Relaxed point defects in NbAu3Te4 (P-43m)

Each is one defect in a periodic cell, named by the atoms that it adds and removes. Nearby atoms may have rearranged, and its site needn't be the most stable one. Unless it was free, the lattice is the bulk crystal's, which may come from another functional.

One interstitial H atom (Au18HNb6Te24, charge -1), loosely relaxed in r2SCAN+rVV10:
49
Lattice="-6.2083 -6.2083 6.2083 -6.2083 6.2083 6.2083 -6.2083 0 -12.4166" pbc="T T T"
Au -6.238 0.048 -9.325
Te -7.757 1.65 -7.766
Nb -12.428 -0.006 -6.195
Nb -6.202 0.036 -6.236
Au -9.313 0.059 -6.224
Te -10.829 -4.665 -4.692
Te -7.768 -1.559 -4.677
Te -13.952 -1.555 -4.569
Te -10.881 1.538 -4.59
Au -6.219 0.051 -3.131
Au -12.329 -0.09 -2.819
Te -10.565 -1.839 -1.858
Te -14.039 1.625 -1.68
Te -4.64 -1.547 -1.601
Te -7.848 1.538 -1.559
Te -10.799 4.691 -1.637
Au -12.335 -2.777 -0.103
Au -15.557 -0.071 -0.101
Au -9.602 -0.084 -0.103
Au -12.349 3.171 -0.072
Au -9.323 -6.129 -0.014
Au -6.211 -3.088 -0.005
Nb -6.239 0.001 -0.003
Au -3.133 0.032 -0.003
Au -6.265 3.085 0.003
Nb -12.552 0.148 0.125
H -13.56 1.161 1.134
Te -10.882 -4.555 1.526
Te -7.85 -1.552 1.525
Te -14.046 -1.65 1.621
Te -1.607 -1.55 1.581
Te -10.743 1.627 1.611
Te -4.656 1.586 1.597
Te -7.838 4.656 1.559
Au -12.314 -0.083 3.127
Au -6.256 -0.026 3.093
Te -7.805 -4.615 4.614
Te -4.63 -1.555 4.623
Te -13.935 1.555 4.59
Te -7.821 1.564 4.637
Te -4.683 4.586 4.591
Te -10.802 -1.629 4.679
Au -6.222 -3.093 6.207
Nb -12.409 -0.017 6.208
Au -6.238 3.083 6.238
Nb -6.234 6.193 6.181
Au -9.302 -0.024 6.26
Te -10.846 1.583 7.793
Au -12.446 -0.001 9.299

One interstitial H atom (Au36HNb12Te48, charge +1), relaxed in r2SCAN+rVV10:
97
Lattice="6.2083 12.4166 6.2083 6.2083 6.2083 -12.4166 -6.2083 12.4166 -6.2083" pbc="T T T"
Nb 0.008 18.605 -18.592
Au -0.144 18.772 -15.57
Te 1.469 17.151 -14.081
Te 4.629 13.982 -13.988
Au -0.027 15.534 -12.481
Au 3.08 18.645 -12.478
Au 3.101 12.402 -12.415
Au 6.195 15.521 -12.411
Nb 6.193 18.618 -12.426
Nb -0.028 18.651 -12.364
Au 6.202 21.724 -12.412
Au 3.104 24.833 -12.399
Nb 6.205 24.811 -12.412
Te 1.576 14.029 -10.879
Te 4.582 17.054 -10.869
Te 4.637 10.828 -10.835
Te 7.782 13.996 -10.838
Te -1.563 17.027 -10.814
Te 1.6 20.188 -10.814
Te 7.767 20.189 -10.835
Te 4.621 23.244 -10.831
H 5.211 7.193 -10.457
Au 0.019 12.441 -9.332
Au 6.211 12.412 -9.309
Au 0.008 18.619 -9.288
Au 6.17 18.614 -9.324
Au 6.203 24.824 -9.315
Te 7.796 10.842 -7.779
Te 1.585 10.852 -7.806
Te -1.566 14.001 -7.795
Te 4.633 13.989 -7.786
Te 1.588 17.042 -7.772
Te 7.767 17.035 -7.815
Te 4.628 20.203 -7.777
Te 1.575 23.257 -7.767
Te 7.786 23.252 -7.792
Te 4.603 26.395 -7.803
Te 10.853 20.185 -7.723
Te 4.573 7.845 -7.642
Au -3.057 12.351 -6.271
Au 3.069 6.148 -6.156
Au 0.015 9.303 -6.239
Nb 0.011 12.413 -6.21
Au 3.107 12.414 -6.21
Nb 6.209 12.42 -6.198
Au 0 15.522 -6.197
Au 6.206 15.52 -6.209
Nb 0 18.621 -6.196
Au 3.108 18.627 -6.196
Nb 6.206 18.613 -6.211
Au 9.304 18.555 -6.195
Au -0.004 21.732 -6.188
Au 6.214 21.73 -6.204
Au 3.095 24.834 -6.184
Nb 6.205 24.837 -6.219
Au 6.257 9.349 -6.14
Te -4.499 13.977 -4.674
Te 10.84 16.916 -4.671
Te 1.56 7.78 -4.62
Te -1.558 10.813 -4.634
Te 4.624 10.859 -4.603
Te 1.584 13.992 -4.629
Te 7.787 14.002 -4.621
Te -1.588 17.043 -4.622
Te 4.629 17.04 -4.626
Te 1.581 20.202 -4.618
Te 7.796 20.185 -4.636
Te 4.64 23.263 -4.622
Au -0.018 6.192 -3.101
Au 0.006 12.409 -3.111
Au 6.217 12.428 -3.083
Au 0.008 18.612 -3.107
Au 6.216 18.614 -3.105
Te 1.595 4.636 -1.588
Te 4.635 7.789 -1.568
Te 1.573 10.832 -1.577
Te -1.571 14.004 -1.603
Te 4.622 13.989 -1.562
Te 1.575 17.03 -1.583
Te 7.781 17.025 -1.577
Te -1.584 20.183 -1.587
Te 4.63 20.188 -1.586
Te 1.571 23.248 -1.602
Au 0.049 21.675 -0.05
Au 0.06 3.106 0.024
Nb 0.005 6.2 0.003
Au 3.107 6.212 0.006
Au 3.092 12.408 0.007
Nb 6.199 12.412 0.023
Au 6.201 15.513 0.013
Au 3.106 18.602 -0.015
Nb 6.199 18.609 0.005
Te 4.611 10.836 1.597
Te 7.778 13.996 1.603
Te 4.616 17.034 1.585
Te 1.596 20.176 1.58
Au 6.188 12.418 3.126

One interstitial H atom (Au36HNb12Te48, atomic moments summing to 0.7 μB), relaxed in r2SCAN+rVV10:
97
Lattice="6.2083 12.4166 6.2083 6.2083 6.2083 -12.4166 -6.2083 12.4166 -6.2083" pbc="T T T"
Au -0.144 18.77 -15.521
Te 1.496 17.125 -14.082
Te 4.616 13.995 -13.978
Au 0.006 15.543 -12.467
Au 3.073 18.621 -12.472
Nb -0.001 12.418 -12.411
Au 3.103 12.403 -12.398
Au 6.191 15.527 -12.404
Nb 6.193 18.622 -12.414
Nb -0.032 18.652 -12.413
Au 6.196 21.73 -12.406
Au 3.1 24.846 -12.409
Nb 6.203 24.827 -12.408
Nb 6.187 6.224 -12.291
H 5.309 7.109 -10.86
Te 1.577 14.023 -10.858
Te 4.583 17.056 -10.856
Te 4.652 10.82 -10.844
Te 7.778 14.002 -10.829
Te -1.569 17.037 -10.833
Te 1.586 20.193 -10.838
Te 7.763 20.197 -10.825
Te 4.617 23.259 -10.829
Au 0.012 12.446 -9.315
Au 6.203 12.414 -9.305
Au -0.004 18.63 -9.307
Au 6.163 18.622 -9.315
Au 6.207 24.833 -9.309
Te 7.783 10.846 -7.772
Te 1.577 10.851 -7.791
Te -1.584 13.991 -7.78
Te 4.622 13.988 -7.779
Te 7.752 17.027 -7.814
Te 1.576 17.054 -7.781
Te 4.623 20.213 -7.767
Te 1.572 23.269 -7.751
Te 7.786 23.256 -7.782
Te 4.616 26.4 -7.779
Te 4.554 7.86 -7.687
Te 10.843 20.196 -7.71
Au 3.072 6.188 -6.158
Au -0.005 9.317 -6.222
Au 6.219 9.345 -6.153
Au -3.137 12.374 -6.248
Nb -0.002 12.419 -6.202
Au 3.097 12.417 -6.196
Nb 6.203 12.423 -6.188
Au -0.007 15.525 -6.208
Au 6.191 15.52 -6.199
Au 9.304 18.518 -6.207
Nb -0.002 18.628 -6.198
Au 3.097 18.631 -6.194
Nb 6.199 18.613 -6.207
Au -0.014 21.745 -6.171
Au 6.218 21.73 -6.189
Au 3.097 24.844 -6.165
Te 1.551 7.797 -4.612
Te -1.58 10.839 -4.634
Te 4.622 10.865 -4.591
Te -4.472 14.039 -4.629
Te 1.572 14.002 -4.624
Te 7.782 14.008 -4.617
Te 10.789 16.892 -4.628
Te 4.619 17.048 -4.618
Te -1.589 17.05 -4.627
Te 1.574 20.207 -4.611
Te 7.804 20.171 -4.642
Te 4.639 23.261 -4.608
Au -0.027 6.212 -3.095
Au 0.004 12.407 -3.104
Au 6.214 12.438 -3.07
Au -0.005 18.618 -3.098
Au 6.21 18.625 -3.098
Te 1.597 4.658 -1.595
Te 4.639 7.803 -1.567
Te 1.575 10.838 -1.565
Te -1.574 13.997 -1.588
Te 1.572 17.041 -1.573
Te 7.779 17.043 -1.563
Te -1.569 20.205 -1.57
Te 4.623 20.199 -1.578
Te 1.642 23.193 -1.627
Te 4.623 13.998 -1.541
Au 0.097 3.111 0.009
Nb 0.003 6.21 0.003
Au 3.106 6.227 0.008
Au 3.096 12.406 0.028
Nb 6.2 12.423 0.046
Au 6.214 15.52 0.032
Au 3.099 18.62 0.001
Nb 6.195 18.62 0.014
Au 0.041 21.766 -0.039
Te 4.628 10.857 1.632
Te 7.772 13.993 1.632
Te 4.612 17.045 1.592
Te 1.574 20.2 1.575
Au 6.223 12.401 3.216
